Relaxed structures: amorphous Ge5Se68Te27

A learned potential made each cell by melting and quenching, and DFT then relaxed it at 0 K.

A cell of the glass, with its volume free (Ge5Se68Te27), relaxed in r2SCAN+rVV10:
100
Lattice="14.8703 0 0 0 14.8703 0 0 0 14.8703" pbc="T T T"
Ge 13.078 3.659 0.056
Se 13.374 6.004 0.15
Se 8.222 10.18 0.116
Te 14.695 11.927 0.099
Te 1.12 14.276 0.754
Se 4.775 0.753 0.991
Te 11.47 12.117 1.002
Se 5.539 8.424 1.24
Se 1.92 2.783 1.401
Te 11.234 6.593 1.494
Se 4.868 12.272 1.499
Te 8.781 12.206 1.593
Te 12.415 0.37 1.894
Se 3.799 4.079 1.924
Se 2.778 6.193 2.222
Se 2.009 9.565 2.17
Se 13.294 2.775 2.25
Ge 4.339 10.127 2.384
Se 9.936 0.593 2.507
Se 7.593 4.954 2.503
Se 13.686 8.865 2.702
Te 1.961 13.764 3.326
Te 5.609 1.193 3.368
Te 9.102 8.343 3.368
Se 9.58 4.287 3.505
Se 7.073 6.865 3.831
Se 6.685 13.943 4.244
Se 1.713 5.996 4.311
Se 13.191 12.354 4.252
Se 5.402 10.113 4.515
Te 1.292 2.617 4.591
Te 12.825 6.24 4.595
Se 0.323 0.242 4.735
Se 10.18 1.011 4.842
Te 13.991 9.946 4.842
Se 8.712 2.808 5.188
Se 1.7 10.48 5.272
Se 12.319 3.879 5.47
Te 10.792 7.918 5.546
Te 5.049 12.453 5.59
Se 3.186 7.061 5.843
Te 9.494 12.852 5.934
Se 3.327 2.458 6.103
Se 8.843 10.42 6.446
Te 12.154 12.862 6.526
Se 1.801 8.684 6.797
Se 6.154 5.049 6.918
Se 13.849 3.5 7.247
Se 7.399 0.841 7.292
Se 1.676 13.422 7.349
Se 7.194 6.944 7.824
Se 5.595 8.661 7.834
Te 5.13 0.028 8.055
Te 2.638 3.808 8.239
Se 3.13 12.021 8.648
Te 0.805 0.385 8.844
Se 5.152 3.9 8.762
Se 8.714 10.359 8.802
Se 14.532 10.554 8.779
Te 8.167 2.564 9.002
Se 14.859 6.472 9.097
Te 12.362 2.834 9.181
Se 11.571 8.319 9.155
Se 11.267 5.096 9.642
Se 10.91 10.596 9.552
Se 13.491 14.18 9.555
Se 6.183 13.117 9.743
Ge 13.866 8.532 9.781
Se 8.433 13.74 9.923
Se 4.819 8.684 10.068
Te 1.617 11.062 10.471
Se 1.87 6.644 10.555
Se 8.452 0.91 11.034
Se 6.392 10.017 11.127
Se 8.448 4.434 11.564
Se 13.994 13.264 11.706
Te 4.169 14.796 11.73
Se 12.068 5.733 11.758
Se 8.129 8.507 11.909
Se 4.842 3.04 12.109
Se 14.397 8.917 12.128
Se 1.89 0.827 12.382
Se 0.627 6.862 12.528
Te 9.489 10.473 12.664
Se 3.406 12.483 12.68
Se 14.383 2.834 13.12
Ge 10.251 4.913 13.07
Se 12.649 14.645 13.066
Ge 6.742 3.804 13.173
Te 3.871 6.258 13.453
Te 2.087 3.12 13.582
Se 10.77 13.403 13.665
Se 4.518 8.756 13.988
Te 5.519 11.696 13.957
Se 10.902 2.965 14.266
Se 6.259 5.836 14.301
Se 9.499 6.717 14.429
Se 6.768 0.391 14.662
Se 1.74 10.216 14.782
Se 7.799 2.461 14.862

A cell of the glass, with its volume free (Ge5Se68Te27), relaxed in r2SCAN+rVV10:
100
Lattice="14.7896 0 0 0 14.7896 0 0 0 14.7896" pbc="T T T"
Se 8.969 0.533 0.163
Se 7.945 12.18 0.315
Se 12.801 13.684 0.298
Se 5.859 4.997 0.375
Se 0.988 11.429 0.549
Se 11.819 3.351 0.736
Te 3.642 6.116 0.75
Se 11.531 10.498 0.844
Ge 10.993 8.211 1.261
Se 3.201 1.031 1.394
Se 7.108 1.218 1.406
Se 13.035 6.934 1.421
Te 7.656 6.441 1.933
Se 8.437 10.959 2.257
Se 2.38 4.474 2.403
Se 2.69 9.133 2.355
Te 11.525 14.26 2.437
Se 9.001 4.288 2.504
Te 1.005 0.034 2.581
Se 3.856 2.737 2.856
Te 1.978 11.677 2.872
Se 6.37 10.24 3.213
Se 9.746 7.913 3.283
Te 8.046 0.435 3.706
Te 10.976 5.522 3.684
Se 11.535 2.686 3.93
Se 13.358 13.803 4.146
Te 13.585 11.135 4.153
Se 14.25 4.154 4.257
Se 3.879 8.604 4.284
Se 13.265 8.187 4.438
Se 5.162 13.567 4.946
Te 1.926 0.471 5.135
Te 1.101 5.929 5.102
Se 11.099 10.677 5.059
Se 5.851 5.454 5.306
Te 6.46 11.48 5.432
Te 6.605 1.646 5.684
Te 10.172 12.871 5.835
Se 2.125 9.238 5.883
Se 2.95 13.113 5.926
Se 7.591 4.044 6.021
Te 12.261 3.653 6.177
Ge 13.334 8.166 6.743
Se 10.121 2.065 6.768
Te 2.487 4.032 6.762
Se 14.111 2.023 6.985
Se 4.43 5.62 7.201
Se 14.758 6.352 7.392
Se 11.991 13.161 7.636
Se 8.517 9.517 7.724
Se 14.273 10.153 7.659
Te 3.469 8.887 7.982
Se 11.444 7.479 8.064
Se 7.272 7.713 8.523
Se 7.203 12.831 8.686
Se 10.538 9.481 8.909
Se 3.826 11.229 8.917
Te 6.149 2.251 9.02
Se 13.305 1.482 9.093
Te 9.326 2.15 9.177
Se 3.467 2.725 9.251
Te 2.335 0.458 9.376
Se 1.631 12.033 9.436
Se 10.809 14.092 9.392
Se 9.218 4.736 9.459
Se 12.887 5.065 9.748
Se 14.266 9.054 9.815
Te 5.857 14.342 10.097
Se 5.998 8.626 10.332
Se 14.174 3.226 10.448
Te 9.393 12.328 10.599
Te 2.434 6.522 10.854
Se 10.887 5.031 11.064
Se 0.505 10.832 11.066
Se 4.543 5.202 11.234
Se 1.703 0.724 11.877
Se 7.237 3.286 11.865
Se 11.663 12.006 12.027
Se 14.425 14.343 11.978
Te 6.395 6.827 12.199
Se 7.398 14.568 12.208
Se 11.122 1.275 12.302
Se 5.071 11.84 12.408
Se 10.855 8.257 12.527
Te 3.579 9.781 12.452
Se 0.989 5.245 12.555
Te 13.816 6.913 12.562
Te 5.73 1.545 13.066
Ge 10.656 10.44 13.429
Se 8.25 10.637 13.359
Ge 13.07 0.743 13.587
Se 8.629 4.215 13.587
Se 5.091 8.322 13.871
Ge 10.138 2.462 14.086
Se 2.021 13.212 14.112
Se 13.88 2.799 14.444
Se 9.527 7.323 14.363
Te 4.501 13.037 14.619
Se 14.387 8.17 14.704

A cell of the glass, with its volume free (Ge5Se68Te27), relaxed in r2SCAN+rVV10:
100
Lattice="14.7783 0 0 0 14.7783 0 0 0 14.7783" pbc="T T T"
Te 5.304 8.539 0.122
Te 13.183 10.267 0.11
Se 5.469 3.428 0.213
Se 0.378 4.375 0.241
Se 5.392 14.329 0.444
Se 8.976 2.654 1.135
Te 8.856 8.548 1.124
Se 11.725 14.396 1.1
Ge 10.478 12.419 1.495
Se 6.847 7.055 1.579
Se 12.473 8.17 1.781
Te 14.085 13.65 1.824
Se 8.32 13.33 1.964
Te 3.414 14.664 2.004
Se 14.745 1.307 2.11
Te 0.17 7.397 2.103
Te 3.091 9.77 2.057
Te 6.465 2.514 2.401
Se 3.756 2.997 2.74
Te 14.529 4.798 2.789
Se 10.419 2.238 2.967
Se 4.214 5.345 3.133
Se 9.819 5.746 3.155
Se 1.56 11.362 3.56
Se 10.915 11.403 3.615
Se 4.985 10.006 4.138
Ge 9.286 13.09 4.112
Se 4.575 13.964 4.162
Se 9.511 3.809 4.528
Se 6.169 5.039 4.463
Ge 3.608 11.798 4.667
Te 10.652 7.393 4.872
Te 10.549 0.345 5.218
Se 8.535 8.762 5.214
Se 14.494 7.843 5.283
Se 14.21 2.669 5.526
Te 2.457 4.968 5.623
Se 2.039 7.463 5.724
Se 2.379 0.898 5.852
Se 7.853 12.515 5.897
Se 5.47 6.573 6.222
Se 12.445 3.924 6.35
Se 7.597 0.175 6.49
Te 4.556 2.096 6.624
Se 7.475 7.54 6.948
Se 7.452 3.071 7.046
Se 3.243 12.116 7.047
Se 14.471 13.94 7.038
Se 14.388 10.879 7.25
Se 13.701 8.622 7.382
Te 10.728 13.097 7.422
Se 1.954 10.247 7.489
Te 0.623 1.654 7.621
Se 5.512 14.769 7.736
Se 1.549 4.442 8.029
Te 13.557 5.143 8.462
Se 10.745 5.186 8.61
Se 12.756 14.19 8.632
Se 6.889 11.481 8.825
Se 10.1 8.581 8.877
Te 4.378 4.817 9.307
Te 5.21 9.258 9.282
Te 9.036 14.52 9.273
Te 8.122 3.319 9.434
Se 3.554 7.165 9.793
Se 6.85 5.442 10.09
Se 2.947 1.49 10.245
Se 13.768 3.371 10.151
Se 10.066 6.613 10.262
Se 10.402 10.314 10.383
Te 14.003 11.479 10.408
Se 2.912 12.3 10.516
Te 1.366 14.393 10.546
Se 6.706 1.454 10.742
Ge 8.062 10.774 10.692
Se 13.755 7.709 10.825
Se 0.631 9.419 10.795
Se 6.829 8.812 11.272
Te 5.108 12.892 11.592
Te 10.147 13.713 11.689
Te 1.49 4.816 12.082
Se 8.12 12.356 12.522
Se 3.62 2.114 12.6
Se 7.988 1.778 12.689
Se 10.937 4.278 12.681
Se 14.253 6.414 12.675
Se 4.57 7.192 12.892
Se 13.48 1.468 12.95
Te 14.085 12.543 13.128
Se 7.311 3.857 13.609
Se 9.751 7.548 13.743
Se 1.638 11.765 13.822
Se 2.245 0.787 13.863
Se 11.46 2.338 13.861
Se 2.95 5.788 13.963
Se 4.978 12.298 14.103
Te 11.632 6.007 14.545
Se 10.693 10.928 14.467
Ge 0.29 2.045 14.624
Se 1.348 9.56 14.625

A cell of the glass, with its volume free (Ge5Se68Te27), relaxed in r2SCAN+rVV10:
100
Lattice="14.7341 0 0 0 14.7341 0 0 0 14.7341" pbc="T T T"
Se 1.452 1.576 0.302
Se 7.59 11.873 0.371
Se 6.674 2.678 0.533
Ge 6.853 0.325 0.853
Ge 4.557 8.165 0.858
Se 4.671 5.841 1.226
Se 4.652 14.35 1.287
Te 12.335 10.636 1.538
Se 6.717 8.903 1.665
Se 4.073 11.327 1.756
Se 11.328 12.989 1.772
Se 13.567 4.54 1.882
Se 10.144 7.341 1.862
Te 7.523 6.51 2.008
Se 2.861 9.285 2.12
Ge 9.017 12.633 2.118
Te 11.315 3.551 2.518
Se 8.371 0.104 2.685
Te 1.987 5.921 2.713
Se 14.685 12.657 2.667
Te 0.908 1.726 2.814
Te 5.251 3.054 2.819
Se 1.758 14.133 3.301
Se 14.175 6.306 3.403
Te 4.755 0.292 3.877
Se 11.683 1.406 3.946
Se 8.607 11.043 3.909
Te 5.319 11.904 4.028
Se 7.324 3.487 4.151
Te 10.977 7.737 4.159
Se 10.903 10.342 4.259
Se 7.253 6.213 4.615
Se 0.442 9.808 4.609
Te 4.918 9.035 4.753
Se 14.231 11.958 4.925
Se 3.056 6.496 4.957
Te 3.918 3.964 5.638
Te 10.545 2.867 5.706
Se 7.245 8.472 5.666
Se 13.849 8.476 5.967
Se 1.394 3.572 6.165
Se 13.957 0.423 6.485
Se 4.401 1.327 6.565
Se 11.801 14.093 6.608
Se 3.521 9.486 6.779
Te 8.649 11.961 7.213
Te 6.817 1.518 7.34
Te 5.924 12.533 7.366
Se 10.738 9.542 7.456
Se 2.023 12.644 7.494
Se 10.413 0.932 7.579
Te 13.052 3.469 7.664
Se 9.976 5.652 7.652
Te 13.377 10.379 7.74
Se 12.283 5.927 8.124
Te 4.684 6.061 8.196
Ge 1.604 4.271 8.45
Se 1.1 6.653 8.439
Te 0.782 14.642 8.462
Se 1.202 10.779 8.657
Te 5.162 10.296 8.908
Se 8.99 4.305 9.308
Se 3.79 3.954 9.352
Se 9.972 8.739 9.505
Te 6.444 0.169 9.719
Se 14.663 3.186 9.721
Se 9.15 12.609 9.653
Se 4.46 7.458 10.315
Se 12.731 11.545 10.292
Se 7.518 5.814 10.353
Ge 10.484 10.812 10.511
Se 11.438 1.917 10.762
Te 1.87 7.062 10.796
Te 14.487 9.379 11.033
Se 6.234 11.254 11.344
Se 2.839 14.14 11.279
Se 12.935 7.484 11.399
Se 7.484 1.784 11.456
Se 2.568 1.756 11.627
Se 5.799 3.377 11.884
Te 0.559 13.343 12.021
Se 11.595 3.766 12.173
Se 10.761 0.136 12.317
Se 8.194 9.285 12.57
Se 0.512 4.496 12.709
Se 7.813 5.83 12.725
Se 9.964 10.797 12.827
Se 4.382 11.014 12.757
Se 4.174 2.354 13.242
Se 9.483 7.345 13.325
Se 4.176 8.694 13.268
Se 7.654 13.793 13.736
Te 9.588 3.336 13.773
Te 14.067 2.548 13.939
Se 12.822 7.185 13.859
Se 13.587 10.95 14.068
Se 1.53 5.81 14.346
Se 10.879 1.163 14.385
Se 0.156 7.861 14.487
Te 1.06 12.245 14.553

A cell of the glass, with its volume free (Ge5Se68Te27), relaxed in r2SCAN+rVV10:
100
Lattice="14.8399 0 0 0 14.8399 0 0 0 14.8399" pbc="T T T"
Se 4.309 7.738 0.248
Se 6.392 11.313 0.26
Se 13.794 10.251 0.57
Te 6.988 4.418 0.811
Se 4.564 5.118 1.028
Te 2.592 11.057 1.248
Te 5.994 1.425 1.394
Se 9.416 14.075 1.352
Se 12.165 4.638 1.518
Se 11.819 11.114 1.549
Se 3.778 13.292 1.598
Se 0.484 7.451 1.745
Se 8.92 8.406 2.232
Se 8.769 11.953 2.151
Te 13.841 1.6 2.541
Te 1.223 5.063 2.499
Se 8.271 0.886 2.555
Se 2.279 1.772 3.01
Se 12.529 12.29 3.421
Te 5.605 12.749 3.45
Te 10.636 5.001 3.554
Te 6.785 8.728 3.568
Te 0.806 14.386 3.564
Se 4.49 1.965 3.705
Se 3.095 5.823 4.042
Se 12.323 8.352 4.079
Te 6.619 6.089 4.427
Se 10.018 8.641 4.385
Se 10.759 2.629 4.533
Se 13.109 2.485 4.793
Se 7.368 2.819 4.824
Te 8.498 12.012 4.8
Ge 12.961 10.473 4.98
Se 10.126 13.949 5.217
Se 0.497 10.44 5.285
Se 4.051 12.567 5.434
Se 3.927 10.185 5.653
Se 14.548 6.521 5.79
Se 8.766 6.076 5.899
Se 0.192 14.446 5.934
Ge 1.784 5.4 5.992
Te 6.632 0.805 6.188
Se 1.298 3.087 6.225
Se 3.52 2.379 6.451
Se 11.601 11.023 6.884
Te 9.052 0.137 7.309
Te 8.384 3.916 7.296
Te 0.72 11.875 7.355
Te 5.14 4.722 7.46
Se 10.702 8.978 7.63
Se 7.238 9.553 7.656
Se 7.965 11.805 7.704
Se 2.973 6.141 7.889
Te 4.73 9.775 8
Se 12.905 4.303 8.124
Te 14.155 6.631 8.284
Se 0.896 9.399 8.598
Se 6.251 6.557 9.136
Se 9.435 5.475 9.189
Te 2.271 14.719 9.241
Se 5.036 3.106 9.46
Se 11.67 8.31 9.648
Te 0.715 2.09 9.836
Se 11.363 4.267 9.843
Se 11.543 14.412 9.798
Se 7.648 1.093 10.049
Se 11.541 12.091 10.113
Se 8.09 12.173 10.126
Te 6.218 13.801 10.457
Ge 6.154 4.826 10.724
Se 14.721 9.537 10.694
Se 2.251 3.479 11.232
Te 1.438 12.986 11.171
Te 9.76 0.591 11.362
Se 10.067 8.915 11.354
Se 8.233 4.237 11.752
Se 6.021 8.937 11.907
Se 1.585 9.001 12.256
Se 4.633 5.278 12.446
Ge 11.29 12.057 12.499
Te 13 1.523 12.567
Se 13.559 3.986 12.599
Se 4.181 0.667 12.749
Se 3.453 13.274 12.828
Se 1.078 6.789 12.861
Se 8.917 12.584 12.905
Se 11.568 9.723 12.997
Ge 5.805 7.118 13.369
Se 7.277 2.913 13.476
Te 1.188 3.422 13.658
Te 4.378 10.154 13.691
Se 12.642 13.499 13.75
Se 0.492 1.01 13.819
Se 8.37 10.594 14.145
Se 7.876 6.622 14.43
Se 3.241 1.63 14.647
Se 11.226 1.562 14.58
Se 14.302 6.866 14.567
Te 0.377 12.242 14.618
Se 10.659 3.786 14.723

A cell of the glass, with its volume free (Ge5Se68Te27), relaxed in r2SCAN+rVV10:
100
Lattice="14.74 0 0 0 14.74 0 0 0 14.74" pbc="T T T"
Se 4.709 3.736 0.02
Se 11.951 0.691 0.192
Te 13.562 12.266 0.802
Se 10.24 11.53 0.949
Se 5.791 7.883 1.264
Te 8.161 5.665 1.377
Se 0.146 6.266 1.456
Se 0.574 13.928 1.633
Se 6.597 10.053 1.79
Se 8.953 1.927 1.883
Te 13.39 8.308 1.887
Se 9.966 4.021 2.29
Se 5.251 4.205 2.303
Se 2.267 7.151 2.353
Se 6.283 14.335 2.422
Se 10.597 9.821 2.505
Se 2.185 10.817 2.642
Se 13.971 2.403 2.966
Se 2.806 1.533 3.28
Se 3.193 3.912 3.354
Se 7.569 12.628 3.413
Te 11.993 13.511 3.372
Se 8.37 7.172 3.453
Te 13.404 4.704 3.897
Te 1.318 12.853 3.901
Te 1.597 8.756 4.149
Se 5.81 0.979 4.333
Te 5.991 10.842 4.351
Se 0.864 1.637 4.537
Se 7.761 2.168 4.828
Te 10.232 11.132 4.763
Te 13.508 11.91 4.914
Se 7.446 5.865 5.139
Se 11.228 1.495 5.264
Se 12.906 8.069 5.68
Te 4.463 13.345 5.742
Se 9.525 4.933 5.936
Se 1.332 5.915 5.892
Se 9.126 9.148 6.142
Te 12.423 3.564 6.307
Se 4.374 8.306 6.333
Ge 9.176 1.24 6.6
Se 2.725 11.495 6.577
Se 9.448 13.537 6.763
Se 4.661 2.312 7.028
Se 3.378 6.246 7.038
Se 3.17 0.56 7.245
Ge 11.193 8.744 7.211
Te 13.999 6.43 7.429
Se 7.502 12.624 7.815
Se 1.165 12.786 7.762
Te 14.607 1.414 8.079
Se 12.949 14.187 8.083
Se 6.287 0.972 8.247
Se 9.541 5.393 8.223
Se 5.262 9.188 8.304
Se 11.909 10.72 8.374
Se 7.171 7.849 8.592
Se 11.165 7.08 8.94
Te 8.301 2.331 8.951
Se 0.573 4.214 9.26
Se 11.31 0.541 9.417
Se 0.795 9.422 9.525
Se 13.258 2.927 9.628
Se 8.225 11.368 9.631
Ge 1.332 11.723 9.931
Se 4.759 13.378 10.24
Te 6.093 6.213 10.288
Te 13.109 9.519 10.262
Se 3.514 11.519 10.923
Te 1.243 0.305 10.954
Se 3.502 2.172 10.972
Se 14.292 12.917 10.96
Te 6.644 3.254 11.386
Te 8.43 13.285 11.424
Te 1.394 4.454 11.691
Se 12.5 5.674 11.865
Ge 4.509 0.332 12.012
Te 11.884 0.343 11.975
Se 14.663 6.543 12.132
Se 10.721 12.628 12.238
Se 6.446 9.202 12.279
Se 8.83 4.115 12.365
Te 7.819 6.685 12.374
Se 3.654 6.811 12.806
Se 6.622 1.029 12.912
Se 1.334 0.577 13.51
Se 0.194 11.285 13.482
Te 13.406 2.473 13.747
Te 7.008 12.586 13.751
Se 3.372 14.076 13.848
Ge 4.853 8.567 13.91
Se 1.42 9.387 14.01
Te 8.505 10.236 14.07
Te 11.69 5.014 14.197
Se 12.535 8.759 14.282
Se 2.95 5.261 14.435
Se 3.508 10.447 14.438
Se 9.716 1.386 14.477
Se 10.534 7.477 14.555
